Relaxed point defects in OsPAs (Pmn21)

Each is one defect in a periodic cell, named by the atoms that it adds and removes. Nearby atoms may have rearranged, and its site needn't be the most stable one. Unless it was free, the lattice is the bulk crystal's, which may come from another functional.

One Os vacancy (As16Os15P16, charge +2), loosely relaxed in r2SCAN:
47
Lattice="5.9774 -5.27 -6.0548 5.9774 5.27 -6.0548 5.9774 -5.27 6.0548" pbc="T T T"
P 11.956 -0.406 -9.95
Os 10.467 1.243 -9.119
As 8.946 -2.153 -8.352
As 11.954 -2.159 -8.373
P 7.523 0.382 -6.954
P 10.455 0.412 -6.915
Os 8.967 -1.221 -6.081
Os 11.954 -1.232 -6.086
As 7.442 2.147 -5.364
As 10.441 -3.086 -5.342
As 13.467 -3.086 -5.342
As 7.36 -3.041 -5.346
P 8.959 -5.688 -3.895
P 11.956 -5.685 -3.897
P 14.954 -5.687 -3.895
P 8.975 -0.41 -3.907
P 11.956 -0.408 -3.882
P 5.977 -0.391 -3.534
Os 10.466 -4.07 -3.051
Os 7.466 -4.028 -3.062
Os 4.475 1.222 -3.065
Os 7.479 1.222 -3.064
Os 13.446 -4.071 -3.049
Os 10.456 1.233 -3.042
As 8.987 -7.423 -2.297
As 11.956 -7.446 -2.338
As 2.979 -2.162 -2.323
As 8.976 -2.163 -2.323
As 11.956 -2.177 -2.312
As 5.978 -2.31 -2.198
P 7.473 -4.858 -0.86
P 10.406 -4.887 -0.899
P 1.47 0.415 -0.847
P 4.453 0.422 -0.833
P 7.5 0.422 -0.833
P 10.483 0.414 -0.848
Os 8.963 -6.49 -0.026
Os 2.98 -1.232 -0.033
Os 5.977 -1.213 -0.042
Os 8.974 -1.233 -0.034
Os 11.955 -1.237 -0.035
As 10.569 -8.313 0.709
As 4.471 -3.098 0.715
As 7.483 -3.099 0.715
As 10.489 -3.123 0.689
P 8.959 -5.68 2.148
Os 7.478 -4.038 3.013

One Os vacancy (As16Os15P16, charge +4), loosely relaxed in r2SCAN:
47
Lattice="5.9774 -5.27 -6.0548 5.9774 5.27 -6.0548 5.9774 -5.27 6.0548" pbc="T T T"
P 11.955 -0.407 -9.954
Os 10.461 1.23 -9.114
As 8.95 -2.161 -8.355
As 11.954 -2.151 -8.376
P 7.605 0.444 -6.954
P 10.454 0.401 -6.921
Os 8.93 -1.237 -6.093
Os 11.954 -1.228 -6.085
As 7.454 2.162 -5.355
As 7.366 -3.063 -5.328
As 10.437 -3.078 -5.349
As 13.468 -3.078 -5.35
P 8.962 -5.692 -3.887
P 14.951 -5.691 -3.888
P 11.957 -5.553 -3.939
P 8.951 -0.428 -3.918
P 11.956 -0.425 -3.893
P 5.977 -0.369 -3.414
Os 7.47 -4.041 -3.056
Os 4.469 1.222 -3.069
Os 7.483 1.223 -3.065
Os 10.449 -4.049 -3.047
Os 13.462 -4.05 -3.046
Os 10.448 1.205 -3.042
As 11.956 -7.521 -2.56
As 8.984 -7.432 -2.3
As 2.989 -2.151 -2.319
As 8.965 -2.151 -2.319
As 11.955 -2.163 -2.304
As 5.977 -2.326 -2.198
P 7.476 -4.87 -0.865
P 10.326 -4.83 -0.902
P 1.469 0.414 -0.823
P 4.447 0.417 -0.822
P 7.506 0.417 -0.822
P 10.484 0.413 -0.824
Os 8.999 -6.507 -0.038
Os 2.99 -1.225 -0.027
Os 5.978 -1.233 0.031
Os 8.965 -1.226 -0.027
Os 11.955 -1.241 -0.024
As 10.566 -8.333 0.726
As 4.445 -3.118 0.701
As 7.509 -3.118 0.702
As 10.478 -3.11 0.697
P 8.981 -5.699 2.136
Os 7.484 -4.063 3.016

One Os vacancy (As16Os15P16, charge -2), loosely relaxed in r2SCAN:
47
Lattice="5.9774 -5.27 -6.0548 5.9774 5.27 -6.0548 5.9774 -5.27 6.0548" pbc="T T T"
P 11.957 -0.406 -9.935
Os 10.477 1.235 -9.099
As 8.941 -2.166 -8.356
As 11.953 -2.166 -8.355
P 7.22 0.34 -6.894
P 10.41 0.396 -6.91
Os 8.949 -1.235 -6.081
Os 11.955 -1.226 -6.082
As 7.264 -3.026 -5.355
As 10.419 -3.073 -5.337
As 13.492 -3.073 -5.337
As 7.436 2.145 -5.336
P 8.963 -5.667 -3.882
P 11.956 -5.716 -3.898
P 14.952 -5.666 -3.882
P 8.943 -0.411 -3.889
P 11.954 -0.411 -3.889
P 5.976 -0.415 -3.826
Os 10.491 -4.054 -3.064
Os 13.422 -4.055 -3.063
Os 10.461 1.221 -3.071
Os 7.46 -4.036 -3.044
Os 4.48 1.233 -3.021
Os 7.472 1.235 -3.022
As 8.988 -7.437 -2.3
As 11.954 -7.428 -2.33
As 2.983 -2.182 -2.312
As 5.98 -2.154 -2.292
As 8.974 -2.181 -2.312
As 11.956 -2.167 -2.315
P 7.521 -4.875 -0.854
P 10.71 -4.928 -0.839
P 1.469 0.426 -0.839
P 4.477 0.415 -0.831
P 7.473 0.416 -0.831
P 10.481 0.426 -0.839
Os 8.985 -6.506 -0.025
Os 2.969 -1.235 -0.024
Os 5.976 -1.229 -0.023
Os 8.982 -1.234 -0.025
Os 11.953 -1.231 -0.023
As 10.672 -8.294 0.699
As 4.478 -3.11 0.707
As 7.476 -3.11 0.707
As 10.494 -3.124 0.719
P 8.987 -5.681 2.166
Os 7.467 -4.048 2.984

One Os vacancy (As16Os15P16, charge +1, atomic moments summing to 0.8 μB), loosely relaxed in r2SCAN:
47
Lattice="5.9774 -5.27 -6.0548 5.9774 5.27 -6.0548 5.9774 -5.27 6.0548" pbc="T T T"
P 11.955 -0.402 -9.943
Os 10.469 1.247 -9.115
As 8.96 -2.159 -8.352
As 11.954 -2.166 -8.366
P 7.469 0.364 -6.931
P 10.45 0.412 -6.913
Os 8.981 -1.229 -6.079
Os 11.955 -1.23 -6.082
As 10.444 -3.092 -5.341
As 13.466 -3.092 -5.341
As 7.36 -3.027 -5.349
As 7.444 2.147 -5.35
P 8.955 -5.679 -3.888
P 11.956 -5.671 -3.906
P 14.957 -5.679 -3.889
P 8.971 -0.413 -3.899
P 11.956 -0.408 -3.876
P 5.977 -0.404 -3.71
Os 7.462 -4.023 -3.059
Os 4.481 1.219 -3.057
Os 7.472 1.218 -3.057
Os 10.472 -4.07 -3.043
Os 13.438 -4.071 -3.042
Os 10.463 1.235 -3.039
As 8.973 -7.429 -2.296
As 11.956 -7.448 -2.346
As 2.979 -2.166 -2.315
As 8.975 -2.167 -2.315
As 11.955 -2.179 -2.304
As 5.977 -2.236 -2.242
P 7.479 -4.858 -0.859
P 10.462 -4.906 -0.875
P 1.468 0.419 -0.84
P 4.468 0.41 -0.841
P 7.485 0.41 -0.841
P 10.484 0.419 -0.84
Os 8.951 -6.499 -0.024
Os 2.98 -1.229 -0.028
Os 5.977 -1.227 -0.026
Os 8.974 -1.23 -0.028
Os 11.955 -1.237 -0.025
As 10.57 -8.299 0.707
As 4.473 -3.101 0.714
As 7.481 -3.102 0.714
As 10.488 -3.123 0.705
P 8.963 -5.683 2.155
Os 7.471 -4.036 3.016

One Os vacancy (As16Os15P16, charge +3, atomic moments summing to 0.7 μB), relaxed in r2SCAN:
47
Lattice="5.9774 -5.27 -6.0548 5.9774 5.27 -6.0548 5.9774 -5.27 6.0548" pbc="T T T"
P 11.955 -0.406 -9.953
Os 10.463 1.237 -9.115
As 8.948 -2.158 -8.356
As 11.954 -2.156 -8.376
P 7.575 0.42 -6.956
P 10.457 0.409 -6.916
Os 8.949 -1.229 -6.089
Os 11.955 -1.231 -6.088
As 7.449 2.156 -5.361
As 7.364 -3.054 -5.337
As 10.441 -3.084 -5.346
As 13.467 -3.084 -5.347
P 8.959 -5.69 -3.892
P 14.953 -5.69 -3.893
P 11.956 -5.631 -3.907
P 8.964 -0.419 -3.913
P 11.956 -0.415 -3.89
P 5.977 -0.382 -3.481
Os 7.467 -4.033 -3.06
Os 4.473 1.22 -3.07
Os 7.48 1.221 -3.068
Os 10.457 -4.061 -3.049
Os 13.453 -4.061 -3.048
Os 10.451 1.219 -3.042
As 11.956 -7.487 -2.415
As 8.985 -7.428 -2.301
As 2.984 -2.157 -2.321
As 8.97 -2.157 -2.322
As 11.955 -2.17 -2.311
As 5.977 -2.317 -2.197
P 7.473 -4.861 -0.862
P 10.357 -4.852 -0.902
P 1.47 0.413 -0.837
P 4.451 0.42 -0.83
P 7.502 0.42 -0.83
P 10.483 0.413 -0.837
Os 8.983 -6.498 -0.034
Os 2.986 -1.228 -0.031
Os 5.978 -1.223 -0.009
Os 8.969 -1.228 -0.031
Os 11.955 -1.239 -0.031
As 10.567 -8.325 0.718
As 4.462 -3.106 0.712
As 7.493 -3.106 0.712
As 10.482 -3.115 0.692
P 8.969 -5.69 2.141
Os 7.48 -4.05 3.014

One Os vacancy (As16Os15P16, charge -1, atomic moments summing to 0.7 μB), loosely relaxed in r2SCAN:
47
Lattice="5.9774 -5.27 -6.0548 5.9774 5.27 -6.0548 5.9774 -5.27 6.0548" pbc="T T T"
P 11.953 -0.403 -9.941
Os 10.472 1.238 -9.102
As 8.954 -2.163 -8.352
As 11.955 -2.165 -8.359
P 7.266 0.337 -6.898
P 10.415 0.398 -6.911
Os 8.96 -1.235 -6.082
Os 11.954 -1.227 -6.081
As 7.288 -3.018 -5.352
As 10.423 -3.077 -5.337
As 13.486 -3.077 -5.338
As 7.439 2.148 -5.341
P 8.955 -5.669 -3.884
P 11.953 -5.676 -3.913
P 14.951 -5.668 -3.884
P 8.956 -0.414 -3.897
P 11.957 -0.41 -3.885
P 5.977 -0.417 -3.772
Os 10.483 -4.058 -3.057
Os 13.42 -4.058 -3.058
Os 10.464 1.226 -3.058
Os 7.455 -4.032 -3.047
Os 4.486 1.226 -3.04
Os 7.47 1.226 -3.04
As 11.956 -7.444 -2.363
As 8.979 -7.434 -2.297
As 2.977 -2.178 -2.313
As 5.976 -2.193 -2.262
As 8.974 -2.178 -2.313
As 11.952 -2.171 -2.309
P 7.513 -4.872 -0.856
P 10.664 -4.933 -0.842
P 1.469 0.427 -0.837
P 4.475 0.415 -0.834
P 7.481 0.415 -0.835
P 10.487 0.428 -0.836
Os 8.971 -6.506 -0.027
Os 2.975 -1.231 -0.026
Os 5.979 -1.232 -0.017
Os 8.983 -1.23 -0.027
Os 11.957 -1.23 -0.023
As 10.646 -8.286 0.703
As 4.474 -3.111 0.708
As 7.484 -3.11 0.708
As 10.496 -3.122 0.714
P 8.979 -5.684 2.158
Os 7.47 -4.044 2.997

One As vacancy (As15Os16P16, charge +3), loosely relaxed in r2SCAN:
47
Lattice="5.9774 -5.27 -6.0548 5.9774 5.27 -6.0548 5.9774 -5.27 6.0548" pbc="T T T"
P 11.953 -0.346 -9.987
Os 10.377 1.133 -9.092
As 8.949 -2.18 -8.36
As 11.952 -2.161 -8.354
P 7.481 0.393 -6.907
P 10.473 0.383 -6.897
Os 8.96 -1.232 -6.061
Os 11.955 -1.235 -6.073
Os 5.977 -1.235 -6.017
As 7.497 2.194 -5.37
As 7.501 -3.121 -5.305
As 10.468 -3.094 -5.325
As 13.441 -3.095 -5.326
P 5.977 -0.157 -4.072
P 8.972 -5.669 -3.883
P 14.932 -5.67 -3.884
P 8.961 -0.41 -3.879
P 11.954 -0.41 -3.887
P 11.952 -5.691 -3.845
Os 4.492 1.229 -3.061
Os 7.458 1.228 -3.061
Os 7.547 -4.134 -3.035
Os 10.484 -4.056 -3.048
Os 13.42 -4.057 -3.048
Os 10.45 1.219 -3.038
As 3.027 -2.198 -2.353
As 8.92 -2.199 -2.354
As 8.979 -7.451 -2.306
As 11.952 -7.461 -2.302
As 11.953 -2.145 -2.312
P 10.449 -4.877 -0.852
P 1.51 0.404 -0.852
P 10.437 0.403 -0.853
P 7.457 -4.889 -0.842
P 4.489 0.433 -0.84
P 7.458 0.431 -0.84
Os 8.972 -6.502 -0.007
Os 3.067 -1.228 -0.048
Os 8.882 -1.229 -0.046
Os 11.953 -1.223 -0.036
Os 5.973 -1.193 0.09
As 10.43 -8.392 0.748
As 4.504 -3.118 0.721
As 7.444 -3.118 0.72
As 10.43 -3.075 0.685
P 8.969 -5.68 2.175
Os 7.479 -4.05 3.017

One As vacancy (As15Os16P16, charge -3), loosely relaxed in r2SCAN:
47
Lattice="5.9774 -5.27 -6.0548 5.9774 5.27 -6.0548 5.9774 -5.27 6.0548" pbc="T T T"
P 11.955 -0.395 -9.936
Os 10.42 1.16 -9.137
As 8.955 -2.17 -8.366
As 11.952 -2.148 -8.39
P 7.453 0.402 -6.911
P 10.473 0.408 -6.944
Os 8.963 -1.218 -6.077
Os 11.951 -1.225 -6.084
As 7.46 -3.101 -5.316
As 10.454 -3.085 -5.332
As 13.45 -3.084 -5.33
As 7.465 2.172 -5.341
P 8.964 -5.662 -3.875
P 11.955 -5.671 -3.903
P 14.945 -5.663 -3.874
P 8.936 -0.402 -3.868
P 11.953 -0.416 -3.878
P 5.976 -0.585 -3.618
Os 7.512 -4.11 -3.082
Os 10.493 -4.046 -3.07
Os 13.417 -4.046 -3.069
Os 10.471 1.23 -3.06
Os 4.477 1.259 -3.049
Os 7.475 1.26 -3.048
As 8.972 -7.439 -2.312
As 11.952 -7.429 -2.319
As 3.162 -2.174 -2.333
As 8.79 -2.173 -2.331
As 11.954 -2.171 -2.318
P 7.449 -4.86 -0.888
P 10.47 -4.867 -0.857
P 1.497 0.403 -0.864
P 4.483 0.428 -0.858
P 7.467 0.429 -0.857
P 10.453 0.403 -0.865
Os 8.962 -6.487 -0.023
Os 11.95 -6.514 -0.022
Os 3.016 -1.227 -0.032
Os 5.977 -1.164 0.024
Os 8.936 -1.226 -0.032
Os 11.953 -1.227 -0.045
As 10.465 -8.371 0.738
As 4.494 -3.095 0.704
As 7.458 -3.094 0.706
As 10.464 -3.098 0.713
P 8.992 -5.671 2.187
Os 7.453 -4.041 2.997

One P vacancy (As16Os16P15, charge +1), relaxed in r2SCAN:
47
Lattice="5.9774 -5.27 -6.0548 5.9774 5.27 -6.0548 5.9774 -5.27 6.0548" pbc="T T T"
P 11.958 -0.375 -9.966
Os 10.464 1.26 -9.111
As 8.993 -2.223 -8.366
As 11.953 -2.099 -8.365
P 7.459 0.413 -6.937
P 10.428 0.408 -6.89
Os 8.938 -1.233 -6.083
Os 11.952 -1.214 -6.099
As 7.466 -3.095 -5.357
As 10.454 -3.1 -5.353
As 13.451 -3.101 -5.354
As 7.422 2.15 -5.326
P 8.968 -5.69 -3.875
P 11.955 -5.677 -3.866
P 14.942 -5.691 -3.872
P 8.9 -0.373 -3.88
P 11.957 -0.41 -3.88
Os 7.469 -4.008 -3.055
Os 10.45 -4.04 -3.072
Os 13.457 -4.039 -3.071
Os 10.465 1.231 -3.05
Os 4.568 1.244 -3.038
Os 7.384 1.239 -3.04
As 8.937 -7.493 -2.313
As 11.954 -7.45 -2.322
As 2.981 -2.152 -2.313
As 8.972 -2.152 -2.31
As 11.955 -2.167 -2.315
As 5.975 -2.4 -2.092
P 10.467 -4.86 -0.882
P 1.49 0.406 -0.859
P 4.483 0.405 -0.871
P 7.467 0.404 -0.872
P 10.46 0.406 -0.86
P 7.498 -4.862 -0.835
Os 11.954 -6.534 -0.162
Os 8.989 -6.504 -0.033
Os 2.982 -1.23 -0.034
Os 5.976 -1.249 -0.026
Os 8.97 -1.23 -0.033
Os 11.953 -1.22 -0.039
As 10.462 -8.366 0.697
As 4.442 -3.105 0.738
As 7.51 -3.105 0.739
As 10.509 -3.12 0.73
P 9.039 -5.644 2.173
Os 7.463 -4.038 3.007

One P vacancy (As16Os16P15, charge +3, atomic moments summing to 2 μB), loosely relaxed in r2SCAN:
47
Lattice="5.9774 -5.27 -6.0548 5.9774 5.27 -6.0548 5.9774 -5.27 6.0548" pbc="T T T"
P 11.955 -0.424 -9.942
Os 10.463 1.224 -9.108
As 11.954 -2.242 -8.369
As 8.937 -2.145 -8.37
P 7.447 0.428 -6.933
P 10.437 0.376 -6.896
Os 8.898 -1.222 -6.062
Os 11.954 -1.238 -6.075
As 7.453 -3.111 -5.345
As 10.441 -3.08 -5.329
As 13.467 -3.08 -5.329
As 7.442 2.157 -5.328
P 8.995 -5.671 -3.903
P 14.915 -5.673 -3.9
P 11.956 -5.646 -3.912
P 8.926 -0.417 -3.863
P 11.953 -0.444 -3.891
Os 7.467 -4.047 -3.052
Os 10.455 -4.029 -3.069
Os 13.453 -4.028 -3.069
Os 10.479 1.205 -3.067
Os 4.305 1.328 -3.004
Os 7.651 1.329 -3.006
As 11.953 -7.445 -2.377
As 8.993 -7.412 -2.314
As 2.986 -2.173 -2.311
As 8.966 -2.175 -2.31
As 11.954 -2.169 -2.301
As 5.975 -2.411 -2.136
P 10.483 -4.842 -0.876
P 7.491 -4.894 -0.84
P 1.477 0.391 -0.84
P 4.411 0.449 -0.835
P 7.54 0.449 -0.836
P 10.473 0.391 -0.839
Os 11.955 -6.538 -0.18
Os 5.976 -1.196 -0.108
Os 9.033 -6.492 -0.008
Os 2.989 -1.237 -0.031
Os 8.963 -1.237 -0.031
Os 11.953 -1.237 -0.019
As 10.477 -8.381 0.71
As 4.467 -3.104 0.698
As 7.485 -3.104 0.7
As 10.487 -3.112 0.731
P 9.006 -5.686 2.191
Os 7.448 -4.066 2.988

One P vacancy (As16Os16P15, charge -1), loosely relaxed in r2SCAN:
47
Lattice="5.9774 -5.27 -6.0548 5.9774 5.27 -6.0548 5.9774 -5.27 6.0548" pbc="T T T"
P 11.954 -0.417 -9.921
Os 10.47 1.248 -9.115
As 8.989 -2.183 -8.369
As 11.953 -2.218 -8.372
P 7.473 0.398 -6.923
P 10.47 0.408 -6.91
Os 8.952 -1.236 -6.081
Os 11.954 -1.237 -6.069
As 7.464 -3.104 -5.355
As 10.454 -3.097 -5.331
As 13.454 -3.097 -5.331
As 7.454 2.137 -5.306
P 8.953 -5.672 -3.884
P 11.954 -5.677 -3.878
P 14.955 -5.672 -3.883
P 8.887 -0.427 -3.871
P 11.954 -0.425 -3.878
Os 7.458 -4.023 -3.058
Os 10.448 -4.045 -3.053
Os 13.459 -4.044 -3.054
Os 10.465 1.204 -3.052
Os 4.39 1.269 -3.007
Os 7.561 1.266 -3.007
As 5.977 -1.985 -2.469
As 8.938 -7.454 -2.316
As 11.953 -7.459 -2.321
As 3.003 -2.176 -2.306
As 8.949 -2.177 -2.305
As 11.953 -2.179 -2.304
P 7.458 -4.862 -0.853
P 10.456 -4.873 -0.868
P 1.49 0.385 -0.858
P 10.461 0.385 -0.859
P 4.457 0.409 -0.842
P 7.494 0.41 -0.842
Os 11.954 -6.545 -0.138
Os 8.978 -6.508 -0.026
Os 2.986 -1.242 -0.019
Os 5.977 -1.204 -0.004
Os 8.967 -1.242 -0.019
Os 11.955 -1.244 -0.016
As 10.467 -8.374 0.698
As 4.491 -3.105 0.722
As 7.463 -3.105 0.723
As 10.476 -3.132 0.748
P 9.047 -5.697 2.182
Os 7.464 -4.065 3.004

One P vacancy (As16Os16P15, charge -3), loosely relaxed in r2SCAN:
47
Lattice="5.9774 -5.27 -6.0548 5.9774 5.27 -6.0548 5.9774 -5.27 6.0548" pbc="T T T"
P 11.955 -0.426 -9.91
Os 10.454 1.214 -9.113
As 8.97 -2.203 -8.365
As 11.952 -2.18 -8.366
P 7.458 0.382 -6.904
P 10.467 0.403 -6.914
Os 8.946 -1.232 -6.074
Os 11.953 -1.238 -6.062
As 7.473 -3.124 -5.342
As 10.453 -3.101 -5.324
As 13.453 -3.101 -5.324
As 7.443 2.141 -5.293
P 8.959 -5.679 -3.869
P 11.955 -5.684 -3.886
P 14.951 -5.68 -3.868
P 8.855 -0.411 -3.851
P 11.953 -0.436 -3.866
Os 7.477 -4.056 -3.058
Os 10.471 -4.056 -3.046
Os 13.438 -4.056 -3.046
Os 10.494 1.216 -3.045
Os 4.436 1.292 -3.001
Os 7.514 1.294 -3
As 5.976 -1.858 -2.712
As 8.959 -7.472 -2.31
As 11.952 -7.449 -2.309
As 3.029 -2.178 -2.31
As 8.924 -2.177 -2.31
As 11.954 -2.188 -2.3
P 7.46 -4.867 -0.859
P 10.469 -4.888 -0.85
P 1.494 0.382 -0.862
P 4.485 0.407 -0.86
P 7.469 0.408 -0.859
P 10.459 0.382 -0.862
Os 11.952 -6.583 -0.093
Os 8.982 -6.501 -0.019
Os 2.99 -1.242 -0.018
Os 5.978 -1.185 -0.013
Os 8.966 -1.243 -0.018
Os 11.955 -1.242 -0.017
As 10.455 -8.395 0.713
As 4.498 -3.103 0.712
As 7.457 -3.103 0.712
As 10.49 -3.129 0.762
P 9.074 -5.681 2.204
Os 7.432 -4.053 3.011

One P vacancy (As16Os16P15, charge +4, atomic moments summing to 1 μB), relaxed in r2SCAN:
47
Lattice="5.9774 -5.27 -6.0548 5.9774 5.27 -6.0548 5.9774 -5.27 6.0548" pbc="T T T"
P 11.956 -0.429 -9.942
Os 10.469 1.215 -9.104
As 8.936 -2.161 -8.366
As 11.953 -2.236 -8.354
P 7.434 0.444 -6.936
P 10.427 0.373 -6.888
Os 11.953 -1.234 -6.072
Os 8.857 -1.221 -6.042
As 7.44 -3.118 -5.341
As 10.433 -3.074 -5.339
As 13.475 -3.074 -5.339
As 7.439 2.163 -5.33
P 8.999 -5.655 -3.909
P 14.911 -5.658 -3.906
P 11.956 -5.644 -3.928
P 11.952 -0.454 -3.893
P 8.961 -0.418 -3.849
Os 10.458 -4.032 -3.079
Os 13.45 -4.031 -3.079
Os 10.49 1.207 -3.066
Os 7.463 -4.054 -3.048
Os 4.312 1.323 -3.011
Os 7.64 1.322 -3.013
As 11.953 -7.433 -2.395
As 8.991 -7.429 -2.314
As 2.983 -2.178 -2.312
As 8.97 -2.181 -2.31
As 11.954 -2.169 -2.301
As 5.975 -2.421 -2.122
P 10.496 -4.826 -0.879
P 7.501 -4.897 -0.832
P 1.476 0.391 -0.835
P 4.411 0.444 -0.841
P 7.541 0.445 -0.842
P 10.475 0.39 -0.835
Os 11.954 -6.522 -0.198
Os 5.977 -1.192 -0.111
Os 9.073 -6.491 0.012
Os 2.989 -1.241 -0.027
Os 8.964 -1.242 -0.026
Os 11.954 -1.237 -0.017
As 10.489 -8.388 0.713
As 4.467 -3.102 0.696
As 7.486 -3.102 0.696
As 10.492 -3.106 0.728
P 8.97 -5.686 2.204
Os 7.437 -4.062 2.989

One P vacancy (As16Os16P15, charge -2, atomic moments summing to 0.8 μB), loosely relaxed in r2SCAN:
47
Lattice="5.9774 -5.27 -6.0548 5.9774 5.27 -6.0548 5.9774 -5.27 6.0548" pbc="T T T"
P 11.954 -0.425 -9.915
Os 10.46 1.225 -9.113
As 8.978 -2.189 -8.366
As 11.953 -2.202 -8.368
P 7.466 0.39 -6.914
P 10.469 0.404 -6.912
Os 8.948 -1.234 -6.076
Os 11.953 -1.238 -6.064
As 7.467 -3.114 -5.345
As 10.453 -3.099 -5.327
As 13.454 -3.098 -5.326
As 7.451 2.139 -5.301
P 8.956 -5.676 -3.879
P 11.954 -5.678 -3.886
P 14.953 -5.676 -3.878
P 8.874 -0.42 -3.861
P 11.954 -0.43 -3.871
Os 7.469 -4.045 -3.058
Os 10.459 -4.049 -3.05
Os 13.449 -4.049 -3.05
Os 10.477 1.209 -3.049
Os 4.405 1.281 -3.004
Os 7.546 1.281 -3.004
As 5.976 -1.909 -2.591
As 8.95 -7.459 -2.312
As 11.953 -7.452 -2.315
As 3.019 -2.179 -2.307
As 8.933 -2.179 -2.307
As 11.953 -2.184 -2.302
P 7.458 -4.866 -0.857
P 10.462 -4.88 -0.86
P 1.492 0.384 -0.859
P 10.461 0.383 -0.86
P 4.469 0.409 -0.849
P 7.485 0.409 -0.849
Os 11.953 -6.562 -0.113
Os 8.981 -6.504 -0.021
Os 2.989 -1.243 -0.018
Os 5.978 -1.196 -0.015
Os 8.967 -1.243 -0.018
Os 11.955 -1.245 -0.017
As 10.462 -8.384 0.709
As 4.496 -3.104 0.715
As 7.459 -3.104 0.715
As 10.482 -3.131 0.754
P 9.056 -5.69 2.193
Os 7.451 -4.06 3.007

One interstitial Os atom (As16Os17P16, charge +2), loosely relaxed in r2SCAN:
49
Lattice="5.9774 -5.27 -6.0548 5.9774 5.27 -6.0548 5.9774 -5.27 6.0548" pbc="T T T"
P 11.925 -0.432 -9.959
Os 10.45 1.214 -9.116
As 8.938 -2.151 -8.405
As 11.947 -2.157 -8.376
P 7.471 0.448 -6.962
P 10.488 0.399 -6.945
Os 8.971 -1.207 -6.141
Os 11.95 -1.243 -6.096
As 7.471 -3.212 -5.47
As 13.45 -3.105 -5.352
As 7.47 2.201 -5.377
As 10.463 -3.106 -5.349
P 5.815 -0.097 -4.133
P 9.13 -0.101 -4.131
P 8.992 -5.701 -3.904
P 11.971 -5.656 -3.894
P 14.923 -5.656 -3.894
P 11.969 -0.43 -3.904
Os 7.471 -1.475 -3.815
Os 7.467 -4.15 -3.05
Os 10.464 -4.054 -3.062
Os 13.446 -4.017 -3.066
Os 4.445 1.257 -3.063
Os 7.471 1.287 -3.067
Os 10.496 1.258 -3.063
As 11.979 -7.421 -2.352
As 8.971 -7.427 -2.322
As 3.005 -2.171 -2.328
As 11.934 -2.172 -2.328
As 5.994 -2.325 -2.137
As 8.943 -2.326 -2.137
P 1.491 0.292 -0.966
P 10.43 -4.87 -0.89
P 4.482 0.415 -0.858
P 7.469 0.413 -0.86
P 10.455 0.415 -0.858
P 7.47 -4.899 -0.848
Os 11.951 -6.475 -0.087
Os 8.971 -6.513 -0.041
Os 3.004 -1.233 -0.049
Os 5.982 -1.228 0
Os 8.956 -1.23 -0.001
Os 11.935 -1.235 -0.049
As 10.458 -8.376 0.706
As 4.508 -3.082 0.684
As 7.469 -3.111 0.732
As 10.431 -3.082 0.684
P 8.952 -5.7 2.151
Os 7.471 -4.076 2.972

One interstitial Os atom (As16Os17P16, charge +4), loosely relaxed in r2SCAN:
49
Lattice="5.9774 -5.27 -6.0548 5.9774 5.27 -6.0548 5.9774 -5.27 6.0548" pbc="T T T"
P 11.934 -0.44 -9.914
Os 10.459 1.216 -9.088
As 8.949 -2.158 -8.387
As 11.949 -2.181 -8.343
P 7.469 0.433 -6.947
P 10.486 0.399 -6.908
Os 8.957 -1.217 -6.086
Os 11.944 -1.248 -6.072
As 7.47 -3.174 -5.575
As 10.482 -3.117 -5.326
As 13.449 -3.106 -5.324
As 7.469 2.182 -5.339
P 5.817 -0.124 -4.089
P 9.126 -0.122 -4.09
P 8.99 -5.709 -3.859
P 11.974 -5.668 -3.868
P 14.928 -5.668 -3.868
P 11.973 -0.435 -3.881
Os 7.472 -1.578 -3.763
Os 7.472 -4.115 -3.038
Os 10.463 -4.053 -3.033
Os 13.45 -4.032 -3.043
Os 4.45 1.24 -3.03
Os 7.473 1.229 -3.033
Os 10.493 1.24 -3.031
As 8.97 -7.451 -2.289
As 11.97 -7.429 -2.333
As 2.983 -2.177 -2.296
As 11.961 -2.178 -2.296
As 5.892 -2.309 -2.108
As 9.05 -2.308 -2.108
P 7.47 -4.918 -0.855
P 10.432 -4.87 -0.853
P 1.491 0.266 -0.947
P 4.466 0.409 -0.827
P 7.469 0.408 -0.814
P 10.47 0.409 -0.828
Os 8.976 -6.517 -0.018
Os 11.962 -6.487 -0.031
Os 2.99 -1.247 -0.012
Os 5.963 -1.225 0.019
Os 8.973 -1.226 0.018
Os 11.948 -1.248 -0.013
As 10.439 -8.387 0.729
As 4.504 -3.089 0.725
As 7.469 -3.126 0.707
As 10.436 -3.088 0.726
P 8.948 -5.704 2.174
Os 7.472 -4.076 2.995

One interstitial Os atom (As16Os17P16, charge -2), loosely relaxed in r2SCAN:
49
Lattice="5.9774 -5.27 -6.0548 5.9774 5.27 -6.0548 5.9774 -5.27 6.0548" pbc="T T T"
P 11.927 -0.44 -9.964
Os 10.441 1.203 -9.112
As 11.957 -2.172 -8.375
As 8.96 -2.136 -8.357
P 7.495 0.279 -6.9
P 10.494 0.421 -6.919
Os 9.187 -1.247 -6.076
Os 11.986 -1.221 -6.095
As 7.471 -3.116 -5.533
As 7.483 2.145 -5.385
As 10.539 -3.144 -5.342
As 13.456 -3.104 -5.33
P 5.73 -0.079 -4.17
P 11.982 -5.687 -3.888
P 14.932 -5.662 -3.897
P 8.974 -5.625 -3.892
Os 7.317 -1.464 -3.893
P 9.282 -0.423 -3.885
P 11.993 -0.406 -3.907
Os 7.359 -4.137 -3.081
Os 10.579 -4.071 -3.076
Os 13.46 -4.063 -3.056
Os 4.416 1.281 -3.06
Os 7.437 1.288 -3.068
As 8.949 -7.445 -2.349
As 11.95 -7.413 -2.316
As 2.996 -2.186 -2.324
As 9.076 -2.15 -2.303
As 11.965 -2.188 -2.331
As 5.996 -2.315 -2.145
P 1.49 0.314 -0.955
P 7.451 -4.874 -0.897
P 10.378 -4.825 -0.919
P 4.49 0.406 -0.863
P 7.457 0.418 -0.866
P 10.465 0.443 -0.843
Os 8.918 -6.489 -0.054
Os 11.707 -6.46 -0.101
Os 3 -1.224 -0.052
Os 11.944 -1.246 -0.055
Os 5.99 -1.24 -0.007
Os 8.957 -1.196 -0.025
As 10.417 -8.37 0.723
As 4.493 -3.083 0.719
As 7.479 -3.088 0.706
As 10.403 -3.058 0.672
P 8.931 -5.69 2.145
Os 7.477 -4.06 2.972
Os 4.549 -3.974 3.002
